Relaxed point defects in InAlO3 (P63/mmc)

Each is one defect in a periodic cell, named by the atoms that it adds and removes. Nearby atoms may have rearranged, and its site needn't be the most stable one. Unless it was free, the lattice is the bulk crystal's, which may come from another functional.

One interstitial In atom (Al18In19O54, charge +1), loosely relaxed in r2SCAN:
91
Lattice="9.7529 0 0 4.8764 8.4462 0 0 0 11.8735" pbc="T T T"
In 4.856 2.804 0.031
In 8.103 2.824 0.015
In 6.496 5.606 0.017
In 9.746 5.628 0.048
In 13 5.646 0.083
In 11.39 8.437 0.086
O 3.05 1.76 1.127
O 6.49 1.89 1.13
O 4.88 4.675 1.129
O 8.103 4.677 1.114
O 11.388 4.688 1.103
O 9.752 7.52 1.102
O 12.988 7.498 1.135
In 0.803 0.462 1.194
O 9.74 2.383 1.338
O 6.935 7.244 1.34
O 6.496 0.004 2.986
Al 3.234 1.868 3.049
Al 6.457 1.873 3.01
O 4.822 2.784 2.957
Al 4.85 4.655 3.01
Al 8.111 4.683 2.984
Al 11.384 4.706 2.982
O 3.251 5.624 2.988
O 9.741 5.625 2.955
Al 9.767 7.506 2.981
Al 12.974 7.491 2.976
O 0.082 0.049 3.077
O 3.294 0.015 3.115
O 1.66 2.845 3.112
O 8.031 2.845 3.095
O 6.478 5.531 3.093
Al 9.702 2.128 3.171
Al 6.695 7.337 3.171
O 13.033 7.526 4.823
O 3.236 1.87 4.907
O 6.461 1.866 4.868
O 9.731 1.917 4.936
O 4.847 4.664 4.868
O 8.152 4.708 4.869
O 11.364 4.719 4.852
O 6.524 7.468 4.936
O 9.77 7.483 4.852
In 0.001 0.002 5.924
In 12.989 5.63 5.915
In 11.37 8.435 5.918
In 4.858 2.806 5.966
In 8.088 2.843 5.961
In 11.389 2.85 5.969
In 6.506 5.584 5.965
In 9.759 5.635 5.953
In 8.163 8.439 5.965
O 1.616 0.933 7.018
O 4.887 0.943 7.034
O 8.122 0.936 6.984
O 6.47 3.735 7.037
O 3.26 3.764 7.034
O 9.744 3.763 7.022
O 4.869 6.567 6.984
O 8.131 6.561 7.022
O 11.39 6.577 7.011
Al 1.728 0.999 8.814
Al 7.997 1.008 8.78
O 8.115 2.851 8.833
O 6.526 5.604 8.83
O 12.967 5.617 8.84
Al 4.87 6.423 8.779
O 11.347 8.425 8.839
Al 4.887 0.936 8.896
O 4.868 2.812 8.905
O 11.374 2.875 8.861
Al 6.491 3.749 8.919
Al 3.253 3.766 8.896
Al 9.741 3.783 8.871
O 9.764 5.639 8.89
Al 8.145 6.547 8.871
Al 11.368 6.565 8.894
O 8.176 8.415 8.865
O 14.593 8.427 8.871
O 1.845 1.069 10.615
O 7.878 1.067 10.637
O 4.863 6.287 10.635
O 9.708 3.763 10.749
O 8.11 6.526 10.749
O 4.93 0.961 10.783
O 6.489 3.748 10.786
O 3.295 3.789 10.783
O 11.391 6.579 10.788
In 14.438 8.334 10.948
In 11.386 2.904 11.727
In 8.206 8.41 11.723

One interstitial In atom (Al18In19O54, charge +2, atomic moments summing to 0.8 μB), loosely relaxed in r2SCAN:
91
Lattice="9.7529 0 0 4.8764 8.4462 0 0 0 11.8735" pbc="T T T"
In 4.866 2.81 0.036
In 6.499 0.003 0.077
In 3.251 5.628 0.08
In 9.727 5.616 0.104
O 3.182 1.838 1.094
O 6.482 1.884 1.128
O 11.39 4.639 1.083
O 4.874 4.672 1.127
O 8.082 4.668 1.125
O 9.714 7.543 1.084
O 13.072 7.548 1.06
O 9.701 2.255 1.237
O 6.798 7.277 1.233
In 1.373 0.796 1.388
O 9.739 5.622 2.912
O 12.991 5.638 2.933
Al 13.013 7.513 2.937
O 11.378 8.431 2.935
O 3.198 0.045 3.038
O 0.1 0.058 2.984
Al 6.463 1.869 3.003
O 1.638 2.747 3.04
O 4.853 2.802 2.982
Al 4.85 4.663 3.003
Al 8.102 4.679 2.992
Al 11.373 4.688 2.957
Al 9.746 7.505 2.957
Al 3.303 1.906 3.112
Al 9.635 2.042 3.148
O 8.03 2.836 3.079
O 6.471 5.538 3.079
Al 6.584 7.325 3.147
O 11.36 4.681 4.81
O 9.733 7.497 4.81
O 13.04 7.528 4.79
O 3.255 1.879 4.929
O 6.457 1.853 4.87
O 9.719 1.897 4.924
O 4.832 4.665 4.869
O 8.151 4.706 4.869
O 6.502 7.471 4.923
In 9.756 5.632 5.949
In 12.984 5.635 5.905
In 11.372 8.428 5.903
In 14.619 8.44 5.944
In 4.863 2.808 6.014
In 8.091 2.825 5.972
In 11.371 2.832 5.954
In 6.491 5.595 5.969
In 8.137 8.433 5.956
O 1.613 0.933 7.045
O 4.868 0.901 7.035
O 8.125 0.917 7.014
O 6.485 3.746 7.037
O 9.759 3.747 7.027
O 3.214 3.765 7.035
O 4.857 6.579 7.014
O 8.124 6.577 7.026
O 11.386 6.575 6.985
Al 8.047 0.969 8.836
Al 4.862 6.486 8.835
Al 4.905 0.939 8.877
Al 1.648 0.952 8.856
O 4.864 2.809 8.854
O 8.109 2.827 8.852
Al 6.485 3.746 8.908
Al 3.266 3.781 8.877
Al 9.715 3.786 8.865
O 6.502 5.611 8.855
O 9.772 5.643 8.851
O 12.973 5.637 8.865
Al 8.136 6.522 8.864
Al 11.373 6.567 8.894
O 11.367 8.418 8.866
O 11.368 2.835 8.976
O 8.138 8.429 8.973
O 14.61 8.436 8.994
O 7.965 1.026 10.705
O 9.647 3.815 10.732
O 4.868 6.386 10.705
O 8.128 6.45 10.732
O 1.692 0.977 10.767
O 4.957 0.989 10.751
O 6.469 3.735 10.769
O 3.335 3.801 10.751
O 11.368 6.563 10.818
In 14.441 8.338 11.289
In 11.362 2.996 11.544
In 8.275 8.344 11.549
In 8.077 2.83 11.871
In 6.49 5.581 11.868

O in place of one Al atom (Al17In18O55, charge +1, atomic moments summing to 1.7 μB), loosely relaxed in r2SCAN:
90
Lattice="9.7529 0 0 4.8764 8.4462 0 0 0 11.8735" pbc="T T T"
In 11.338 2.792 0.047
In 6.488 5.625 0.046
In 11.367 8.439 0.026
O 9.703 1.856 0.947
O 3.237 1.852 1.121
O 6.486 1.88 1.095
O 4.841 4.677 1.101
O 8.144 4.658 1.1
O 11.361 4.693 1.122
O 6.492 7.538 1.096
O 9.715 7.492 1.083
O 12.997 7.487 1.097
Al 6.375 1.82 2.94
O 6.498 5.628 2.928
Al 12.9 7.433 2.947
O 11.327 8.416 2.934
Al 3.281 1.796 2.988
O 4.812 2.789 2.997
O 1.714 2.864 3.028
O 7.741 2.993 3.002
Al 4.866 4.685 2.961
Al 8.096 4.769 2.955
Al 11.33 4.758 2.989
O 12.953 5.591 3.014
O 9.728 5.654 2.99
Al 6.549 7.442 2.952
Al 9.736 7.496 2.967
O 4.844 8.037 2.985
O 8.134 8.408 3.004
O 10.214 2.2 3.318
O 6.54 1.854 4.819
O 9.939 1.989 4.802
O 4.904 4.7 4.827
O 8.12 4.693 4.831
O 6.485 7.502 4.831
O 13.007 7.561 4.822
O 3.227 1.871 4.866
O 11.353 4.674 4.867
O 9.778 7.516 4.856
In 3.262 0 5.916
In 4.894 2.818 5.891
In 8.125 2.846 5.913
In 3.263 5.643 5.869
In 9.758 5.641 5.938
In 4.899 8.425 5.935
In 6.509 0.004 6.004
In 6.494 5.624 5.991
In 1.702 2.861 6.129
O 1.62 0.914 7.017
O 4.871 0.97 7.015
O 8.198 0.985 6.975
O 6.507 3.731 7.024
O 3.338 3.81 7.042
O 9.724 3.756 7.021
O 11.413 6.55 7.014
O 4.856 6.573 7.023
O 8.129 6.577 7.012
O 6.514 0.008 8.809
O 1.641 2.826 8.814
O 0.002 0.003 8.896
Al 1.637 0.931 8.9
Al 4.882 0.947 8.898
Al 8.136 0.945 8.89
O 4.884 2.819 8.925
O 8.132 2.818 8.913
Al 3.272 3.767 8.925
Al 6.503 3.752 8.91
Al 9.752 3.77 8.9
O 3.257 5.638 8.938
O 6.501 5.631 8.861
O 9.757 5.648 8.872
Al 4.875 6.572 8.91
Al 8.128 6.571 8.901
Al 11.389 6.571 8.898
O 8.142 8.443 8.886
O 1.656 0.948 10.741
O 8.063 0.896 10.738
O 9.78 3.788 10.742
O 4.889 0.927 10.771
O 3.217 3.731 10.791
O 6.499 3.769 10.788
O 8.103 6.55 10.776
O 4.891 6.569 10.787
O 11.366 6.587 10.771
In 3.239 0 11.831
In 9.739 0.025 11.823
In 8.141 2.792 11.804
In 12.99 5.622 11.84
In 4.859 2.808 11.857
In 9.748 5.622 11.853

O in place of one Al atom (Al17In18O55, charge -1), loosely relaxed in r2SCAN:
90
Lattice="9.7529 0 0 4.8764 8.4462 0 0 0 11.8735" pbc="T T T"
In 4.87 2.815 0.036
In 6.492 5.633 0.047
In 1.663 2.844 0.295
In 4.866 8.401 0.297
O 3.352 1.744 1.059
O 6.533 1.878 1.062
O 4.836 4.707 1.091
O 8.139 4.658 1.063
O 11.372 4.831 1.057
O 12.882 7.435 1.058
O 6.654 7.487 1.063
O 9.718 7.521 1.062
O 9.512 2.023 1.168
O 9.243 2.248 2.675
O 1.974 2.989 2.741
O 4.888 8.06 2.75
Al 6.436 1.798 2.943
O 4.921 2.804 2.937
O 7.979 2.894 2.933
Al 8.15 4.782 2.942
O 6.525 5.595 2.929
O 9.759 5.649 2.947
Al 9.748 7.504 2.945
O 11.36 8.421 2.94
Al 3.293 1.872 2.96
Al 4.867 4.691 2.963
Al 11.418 4.698 2.957
O 3.252 5.623 3.035
Al 6.515 7.471 2.96
Al 13.012 7.459 2.958
O 8.145 8.43 3.036
O 3.273 1.891 4.846
O 6.497 1.859 4.826
O 4.908 4.672 4.842
O 8.129 4.7 4.825
O 11.342 4.68 4.847
O 6.496 7.472 4.846
O 12.986 7.539 4.847
O 9.783 7.489 4.852
O 9.765 1.873 5.001
In 9.759 0.019 5.942
In 8.152 2.8 5.909
In 13.002 5.63 5.858
In 8.122 8.445 5.861
In 4.875 2.809 5.956
In 11.364 2.798 5.958
In 6.503 5.633 5.969
In 9.753 5.621 5.958
In 11.385 8.445 5.973
O 4.853 0.917 7.039
O 6.529 3.734 7.023
O 3.243 3.78 7.025
O 4.845 6.568 7.024
O 8.136 6.598 7.04
O 11.4 6.552 7.04
O 1.685 0.9 7.069
O 8.096 0.95 7.076
O 9.724 3.78 7.078
O 0.007 0.003 8.894
O 6.503 0.004 8.898
Al 4.879 0.948 8.895
Al 8.136 0.919 8.932
O 1.627 2.809 8.887
O 4.865 2.825 8.866
Al 3.237 3.744 8.911
Al 6.478 3.766 8.881
Al 9.772 3.758 8.932
O 6.486 5.636 8.859
O 9.748 5.632 8.906
Al 4.876 6.587 8.913
Al 8.118 6.561 8.896
Al 11.373 6.572 8.893
O 3.227 0.014 9.024
Al 1.597 0.954 8.958
O 8.115 2.822 9.003
O 3.261 5.626 8.963
O 4.922 0.974 10.745
O 8.109 6.509 10.747
O 11.341 6.592 10.734
O 8.172 0.89 10.812
O 3.229 3.704 10.8
O 9.816 3.738 10.807
O 6.419 3.803 10.75
O 4.908 6.61 10.802
O 1.503 1.011 10.903
In 8.07 2.848 11.644
In 12.994 5.633 11.744
In 8.127 8.443 11.71
In 9.74 5.642 11.858
In 11.36 8.445 11.867

O in place of one Al atom (Al17In18O55, charge -3), loosely relaxed in r2SCAN:
90
Lattice="9.7529 0 0 4.8764 8.4462 0 0 0 11.8735" pbc="T T T"
In 11.395 8.421 0.031
In 3.285 5.625 0.054
In 6.535 5.61 0.082
In 8.18 2.756 0.234
In 1.651 2.812 0.261
O 9.822 1.723 0.919
O 3.369 1.815 1.042
O 6.495 7.532 1.048
O 6.384 1.822 1.054
O 4.911 4.619 1.098
O 8.232 4.761 1.103
O 11.345 4.825 1.063
O 9.742 7.462 1.06
O 13.047 7.512 1.067
O 8.249 2.416 2.697
O 1.912 2.988 2.791
O 3.284 5.614 2.938
O 6.496 5.748 2.926
O 8.131 8.439 2.937
O 11.354 8.386 2.92
Al 6.445 1.802 2.956
Al 3.227 1.874 2.965
O 7.15 3.435 2.951
Al 4.92 4.652 2.962
Al 11.427 4.696 2.969
Al 8.115 4.891 2.983
O 9.781 5.679 3.037
Al 6.483 7.547 2.956
Al 9.75 7.519 2.967
Al 13.019 7.471 2.961
O 4.799 2.739 3.069
O 4.865 8.126 3.194
O 4.929 4.715 4.833
O 3.199 1.821 4.881
O 6.544 1.787 4.855
O 8.162 4.729 4.86
O 11.425 4.687 4.864
O 12.867 7.433 4.872
O 6.646 7.463 4.888
O 9.754 7.555 4.875
O 9.777 1.977 4.988
In 9.758 0.012 5.581
In 4.891 2.791 5.777
In 9.79 5.633 5.875
In 1.62 2.801 5.998
In 8.163 2.801 5.959
In 3.278 5.614 5.972
In 6.533 5.628 5.992
In 8.137 8.444 6.032
In 11.393 8.433 6.033
O 8.176 0.883 7.041
O 4.894 0.999 7.046
O 3.323 3.724 7.028
O 6.498 3.712 7.018
O 4.894 6.613 7.001
O 1.61 0.881 7.06
O 9.766 3.841 7.091
O 8.191 6.525 7.064
O 11.37 6.521 7.064
O 11.388 8.424 8.843
Al 1.658 0.928 8.891
Al 4.903 0.922 8.896
Al 8.144 0.924 8.891
O 1.658 2.819 8.857
O 8.151 2.803 8.87
Al 3.268 3.742 8.916
Al 6.544 3.734 8.917
Al 9.779 3.742 8.944
O 3.284 5.614 8.873
O 6.519 5.607 8.859
Al 4.9 6.557 8.876
Al 8.153 6.553 8.904
Al 11.405 6.558 8.907
O 8.175 8.417 8.851
O 4.907 2.819 8.98
O 9.78 5.637 9.002
O 4.894 8.421 8.99
O 4.906 0.871 10.728
O 8.058 0.941 10.742
O 1.738 0.951 10.715
O 9.776 3.71 10.792
O 3.225 3.763 10.798
O 6.595 3.754 10.805
O 4.911 6.491 10.763
O 8.091 6.564 10.754
O 11.455 6.588 10.75
In 4.898 2.789 11.746
In 9.774 5.621 11.73
In 4.908 8.442 11.702
In 8.137 8.433 11.863

O in place of one Al atom (Al17In18O55, charge -2, atomic moments summing to 0.9 μB), loosely relaxed in r2SCAN:
90
Lattice="9.7529 0 0 4.8764 8.4462 0 0 0 11.8735" pbc="T T T"
In 6.512 5.634 0.086
In 11.385 8.438 0.057
In 1.639 2.823 0.318
O 9.69 1.832 0.911
O 3.38 1.796 1.059
O 6.497 1.877 1.076
O 4.876 4.653 1.093
O 8.196 4.712 1.084
O 11.345 4.845 1.063
O 6.505 7.535 1.073
O 9.72 7.478 1.061
O 13.031 7.509 1.073
O 1.935 2.993 2.759
O 8.58 2.028 2.937
O 6.52 5.636 2.912
O 11.333 8.392 2.908
Al 6.427 1.781 2.962
Al 3.262 1.882 2.964
O 4.884 2.786 3.017
O 7.688 3.103 2.972
Al 4.874 4.684 2.965
Al 11.426 4.704 2.967
Al 8.153 4.862 2.968
O 3.265 5.626 2.963
O 9.776 5.672 3.018
Al 6.502 7.499 2.966
Al 9.737 7.516 2.966
Al 13.011 7.476 2.964
O 8.134 8.438 2.963
O 4.881 8.077 3.173
O 6.523 1.814 4.85
O 4.912 4.715 4.835
O 3.228 1.858 4.853
O 8.13 4.712 4.852
O 11.394 4.676 4.856
O 6.64 7.436 4.872
O 9.757 7.542 4.869
O 12.857 7.465 4.866
O 9.763 1.965 5.01
In 4.881 8.442 5.606
In 4.882 2.809 5.832
In 3.257 5.624 5.943
In 9.769 5.634 5.885
In 3.257 0.005 5.983
In 1.621 2.804 6.003
In 8.153 2.803 5.997
In 6.519 5.635 6.011
In 11.377 8.439 6.042
O 1.624 0.885 7.043
O 8.156 0.9 7.04
O 4.868 0.993 7.043
O 3.3 3.748 7.031
O 6.492 3.721 7.025
O 4.867 6.619 6.994
O 9.751 3.838 7.083
O 11.366 6.52 7.056
O 8.178 6.553 7.06
O 1.647 2.819 8.849
O 6.501 5.626 8.846
O 11.368 8.435 8.828
Al 1.638 0.94 8.901
Al 4.888 0.938 8.902
Al 8.134 0.918 8.877
O 8.136 2.818 8.903
Al 3.253 3.749 8.924
Al 6.511 3.754 8.901
Al 9.78 3.765 8.925
O 3.272 5.625 8.9
Al 4.885 6.58 8.877
Al 8.138 6.57 8.901
Al 11.389 6.57 8.902
O 8.151 8.44 8.902
O 4.888 2.827 8.956
O 9.764 5.654 8.977
O 4.892 8.439 8.958
O 4.919 0.909 10.748
O 8.055 0.906 10.718
O 11.421 6.614 10.749
O 1.678 0.979 10.762
O 3.215 3.745 10.809
O 6.528 3.789 10.775
O 9.807 3.752 10.765
O 4.907 6.537 10.769
O 8.079 6.557 10.757
In 0.009 0.015 11.788
In 4.888 2.801 11.8
In 8.152 2.807 11.8
In 9.763 5.642 11.755
In 8.128 8.441 11.822
In 3.263 5.637 11.863

O in place of one In atom (Al18In17O55, charge +1, atomic moments summing to 1.8 μB), loosely relaxed in r2SCAN:
90
Lattice="9.7529 0 0 4.8764 8.4462 0 0 0 11.8735" pbc="T T T"
In 9.757 5.611 0.001
In 8.121 8.407 0.039
In 6.581 5.598 0.128
In 12.931 5.609 0.127
O 3.221 1.865 1.063
O 6.495 1.875 1.082
O 8.181 4.605 1.107
O 11.331 4.613 1.106
O 4.872 4.717 1.053
O 12.946 7.443 1.111
O 9.783 7.489 1.084
O 9.75 1.905 1.168
O 6.652 7.406 1.157
O 9.76 0.014 2.933
O 4.86 2.813 2.913
Al 6.549 7.49 2.938
Al 12.968 7.496 2.915
O 3.292 0.022 2.995
O 6.48 0.016 2.986
Al 3.255 1.876 2.967
Al 6.485 1.876 2.968
Al 9.743 1.897 2.992
O 1.632 2.802 3.004
O 8.106 2.8 3.007
Al 4.87 4.667 2.966
Al 8.146 4.663 2.978
Al 11.351 4.671 2.972
O 3.237 5.588 2.963
O 6.506 5.57 2.985
O 9.747 5.628 2.964
Al 9.763 7.501 2.96
O 9.74 1.878 4.841
O 4.865 4.649 4.827
O 11.339 4.688 4.844
O 6.488 7.524 4.791
O 13.008 7.522 4.785
O 3.268 1.899 4.852
O 6.465 1.899 4.856
O 8.165 4.687 4.857
O 9.755 7.472 4.859
In 6.51 5.623 5.837
In 12.988 5.622 5.836
In 6.488 0 5.912
In 9.737 0.019 5.899
In 1.632 2.818 5.921
In 8.106 2.825 5.947
In 8.131 8.443 5.895
In 4.867 2.821 5.999
In 9.753 5.628 6.004
O 4.872 6.558 6.892
O 1.63 0.932 6.982
O 4.857 0.927 7.039
O 8.097 0.945 7
O 9.773 3.721 7.045
O 6.489 3.811 7.049
O 8.083 6.568 7.039
O 11.433 6.555 7.037
O 3.228 3.8 7.065
Al 4.872 6.62 8.675
Al 1.597 0.91 8.822
O 14.6 8.44 8.773
O 3.217 0.007 8.919
Al 4.858 0.927 8.915
Al 8.089 0.951 8.863
O 4.877 2.814 8.931
O 8.107 2.845 8.881
Al 9.747 3.74 8.909
Al 3.271 3.765 8.934
Al 6.482 3.784 8.923
O 9.755 5.626 8.89
Al 8.102 6.577 8.918
Al 11.397 6.574 8.915
O 11.348 8.431 8.884
O 1.645 2.764 8.955
O 3.354 5.688 8.992
O 6.411 5.699 8.963
O 1.514 0.797 10.74
O 8.051 0.962 10.686
O 4.853 0.906 10.79
O 9.754 3.73 10.774
O 3.227 3.777 10.809
O 6.505 3.8 10.799
O 8.125 6.534 10.779
O 11.397 6.528 10.777
O 5.017 7.052 10.856
O 5.026 8.208 11.403
In 1.579 2.734 11.862
In 8.152 2.727 11.855
In 4.876 2.796 11.853
In 11.438 8.43 11.87

O in place of one In atom (Al18In17O55, charge -1), loosely relaxed in r2SCAN:
90
Lattice="9.7529 0 0 4.8764 8.4462 0 0 0 11.8735" pbc="T T T"
In 4.867 2.806 0.01
In 8.171 2.776 0.035
In 6.497 5.676 0.032
In 9.73 5.612 0.061
In 12.948 5.641 0.068
In 11.364 8.385 0.062
O 3.269 1.883 1.113
O 6.537 1.853 1.07
O 9.743 2.026 1.133
O 11.355 4.629 1.106
O 4.88 4.727 1.069
O 8.1 4.67 1.111
O 6.628 7.413 1.131
O 9.692 7.51 1.106
O 12.721 7.342 1.21
Al 9.752 1.851 2.918
O 4.896 2.821 2.922
O 9.75 5.623 2.945
Al 6.485 7.51 2.917
O 3.251 0.023 3.024
O 6.443 0.033 3.045
Al 3.267 1.881 2.978
Al 6.493 1.882 2.974
O 1.651 2.796 3.027
O 8.096 2.808 3.024
Al 4.881 4.674 2.975
Al 8.125 4.683 2.968
Al 11.367 4.659 2.97
O 3.256 5.555 3.04
O 6.487 5.597 3.026
Al 9.723 7.505 2.97
Al 12.98 7.489 2.953
O 14.602 8.424 2.957
O 9.765 1.866 4.825
O 8.158 4.703 4.846
O 6.504 7.516 4.824
O 12.998 7.497 4.827
O 3.309 1.903 4.864
O 6.466 1.906 4.863
O 4.886 4.64 4.863
O 11.326 4.697 4.866
O 9.731 7.451 4.866
In 0.024 0.009 5.905
In 1.638 2.824 5.909
In 8.124 2.813 5.863
In 6.503 5.621 5.859
In 12.996 5.622 5.873
In 8.143 8.445 5.916
In 11.369 8.436 5.865
In 4.891 2.82 6.042
In 9.74 5.618 6.045
O 4.92 0.915 7.035
O 8.124 0.933 6.958
O 1.69 0.973 6.997
O 9.704 3.697 7.035
O 3.256 3.795 7.035
O 8.058 6.546 7.035
O 4.878 6.562 6.96
O 11.403 6.58 7.036
O 6.555 3.781 7.075
O 0.074 0.039 8.741
Al 8.185 0.887 8.786
O 11.385 2.888 8.847
O 9.74 5.619 8.83
Al 4.865 6.639 8.787
O 8.197 8.409 8.844
O 6.562 0.006 8.912
Al 4.911 0.916 8.921
Al 1.709 0.983 8.878
O 4.873 2.809 8.888
Al 6.49 3.742 8.94
Al 9.749 3.737 8.909
Al 3.253 3.789 8.921
O 3.291 5.673 8.908
Al 8.115 6.567 8.909
Al 11.383 6.566 8.915
O 8.111 2.717 8.988
O 6.413 5.659 8.992
O 1.907 1.096 10.64
O 8.308 0.573 10.742
O 4.647 6.905 10.741
O 4.947 0.926 10.785
O 3.28 3.816 10.785
O 6.518 3.755 10.808
O 9.725 3.762 10.76
O 8.126 6.535 10.76
O 11.315 6.527 10.764
O 14.37 8.291 11.25
In 3.171 0.001 11.863
In 1.591 2.739 11.86

O in place of one In atom (Al18In17O55, charge -3), loosely relaxed in r2SCAN:
90
Lattice="9.7529 0 0 4.8764 8.4462 0 0 0 11.8735" pbc="T T T"
In 6.574 0.001 0.014
In 1.586 2.74 0.02
In 9.752 5.633 0.045
In 12.974 5.698 0.036
In 6.554 5.657 0.183
O 3.292 1.891 1.118
O 6.481 1.918 1.128
O 8.168 4.637 1.137
O 4.843 4.706 1.115
O 11.38 4.661 1.118
O 9.713 7.54 1.108
O 9.745 2.04 1.173
O 6.646 7.463 1.174
O 12.691 7.355 1.27
Al 9.754 1.869 2.941
Al 3.264 1.897 2.969
Al 6.484 1.897 2.984
O 1.656 2.812 3.021
O 4.877 2.842 3.016
Al 4.879 4.693 2.994
Al 8.135 4.684 2.993
Al 11.384 4.678 2.967
O 6.503 5.599 2.97
O 9.758 5.64 2.984
Al 6.486 7.518 2.953
Al 9.75 7.534 2.96
Al 12.969 7.523 2.99
O 14.606 8.438 3.005
O 3.257 0.036 3.076
O 6.448 0.062 3.057
O 8.101 2.819 3.074
O 3.263 5.582 3.097
O 9.78 1.879 4.849
O 3.269 1.922 4.86
O 6.485 1.885 4.876
O 4.933 4.708 4.883
O 8.125 4.727 4.868
O 11.352 4.683 4.855
O 6.483 7.477 4.853
O 9.776 7.495 4.854
O 12.987 7.539 4.861
In 3.261 0.014 5.857
In 8.134 2.819 5.896
In 3.255 5.635 5.869
In 6.495 0.013 5.979
In 9.763 0.023 5.95
In 1.64 2.827 5.964
In 4.886 2.828 5.957
In 9.763 5.639 5.958
In 6.521 5.635 6.05
O 1.686 0.951 7.005
O 4.856 0.959 7.027
O 8.126 0.965 7.023
O 6.515 3.705 7.025
O 3.282 3.788 7.021
O 9.749 3.753 7.002
O 4.839 6.589 7.005
O 8.174 6.629 6.994
O 11.405 6.555 7.005
O 6.589 5.611 8.706
O 0.048 0.066 8.778
O 11.395 2.871 8.822
O 9.76 5.629 8.826
O 11.366 8.42 8.815
Al 4.889 0.927 8.922
Al 1.666 0.965 8.915
Al 8.141 0.954 8.927
O 4.888 2.831 8.922
O 8.162 2.86 8.86
Al 3.258 3.792 8.922
Al 6.541 3.771 8.926
Al 9.765 3.77 8.9
O 12.988 5.643 8.87
Al 4.845 6.64 8.853
Al 8.151 6.568 8.901
Al 11.378 6.569 8.91
O 8.166 8.423 8.882
O 5.209 6.228 10.547
O 1.783 1.056 10.69
O 7.892 1.07 10.68
O 4.885 0.929 10.78
O 3.239 3.806 10.791
O 6.538 3.809 10.794
O 9.774 3.784 10.756
O 8.143 6.525 10.764
O 11.269 6.558 10.755
O 13.896 7.269 10.817
In 3.167 0.002 11.832
In 4.887 2.829 11.826
In 8.183 2.734 11.857

O in place of one In atom (Al18In17O55, charge -5), loosely relaxed in r2SCAN:
90
Lattice="9.7529 0 0 4.8764 8.4462 0 0 0 11.8735" pbc="T T T"
In 3.286 5.644 0.04
In 6.469 5.646 0.002
In 8.163 2.69 0.069
In 9.753 5.61 0.06
O 3.343 1.832 1.021
O 6.379 1.799 1.014
O 9.762 7.59 0.978
O 9.779 1.944 1.137
O 4.887 4.585 1.076
O 8.119 4.643 1.065
O 11.38 4.622 1.067
O 6.653 7.386 1.115
O 12.84 7.405 1.115
Al 3.358 1.789 2.909
Al 6.404 1.792 2.907
Al 9.749 2.023 2.931
O 7.861 2.654 2.896
Al 8.247 4.565 2.943
Al 11.265 4.564 2.944
Al 4.874 4.65 2.948
O 3.265 5.556 2.943
O 9.737 5.91 2.888
Al 6.494 7.456 2.899
Al 13.014 7.451 2.898
Al 9.749 7.608 2.887
O 1.904 2.652 3.001
O 4.879 2.771 3.009
O 6.48 5.56 2.981
O 4.876 8.36 3.003
O 8.149 8.441 2.958
O 11.355 8.438 2.999
O 9.756 3.744 3.293
O 9.726 1.766 4.834
O 8.036 4.671 4.848
O 11.475 4.714 4.844
O 12.977 7.437 4.831
O 6.548 7.466 4.831
O 3.332 1.771 4.887
O 6.469 1.815 4.878
O 4.858 4.656 4.861
O 9.739 7.554 4.862
In 9.75 5.592 5.738
In 1.634 2.771 5.752
In 4.879 8.387 5.843
In 4.882 2.776 5.918
In 8.13 2.776 5.872
In 6.494 5.596 5.914
In 11.381 8.405 5.922
In 3.253 5.592 5.987
In 8.133 8.401 6
O 9.779 3.734 6.919
O 1.6 0.924 6.996
O 4.905 0.927 7.046
O 8.14 0.89 7.005
O 3.247 3.672 7.003
O 6.489 3.707 7.011
O 4.893 6.549 7.011
O 8.161 6.488 6.979
O 11.328 6.524 6.981
O 8.158 2.817 8.778
O 11.353 2.816 8.819
O 6.535 5.595 8.805
O 9.755 5.58 8.835
O 12.977 5.591 8.761
O 8.134 8.368 8.767
O 11.384 8.365 8.824
Al 1.612 0.913 8.885
Al 4.884 0.881 8.875
Al 8.144 0.907 8.894
O 4.879 2.802 8.901
Al 3.222 3.721 8.884
Al 6.533 3.729 8.892
Al 9.759 3.731 8.856
Al 4.882 6.533 8.921
Al 8.148 6.507 8.86
Al 11.361 6.51 8.86
O 4.881 8.399 8.866
O 1.797 1.002 10.646
O 4.866 0.865 10.674
O 7.977 1.033 10.656
O 3.21 3.746 10.731
O 6.554 3.731 10.737
O 9.741 3.739 10.734
O 4.864 6.296 10.676
O 8.151 6.51 10.708
O 11.37 6.484 10.71
In 4.874 2.772 11.724
In 8.044 8.408 11.818
In 11.463 8.404 11.774
In 1.585 2.695 11.872
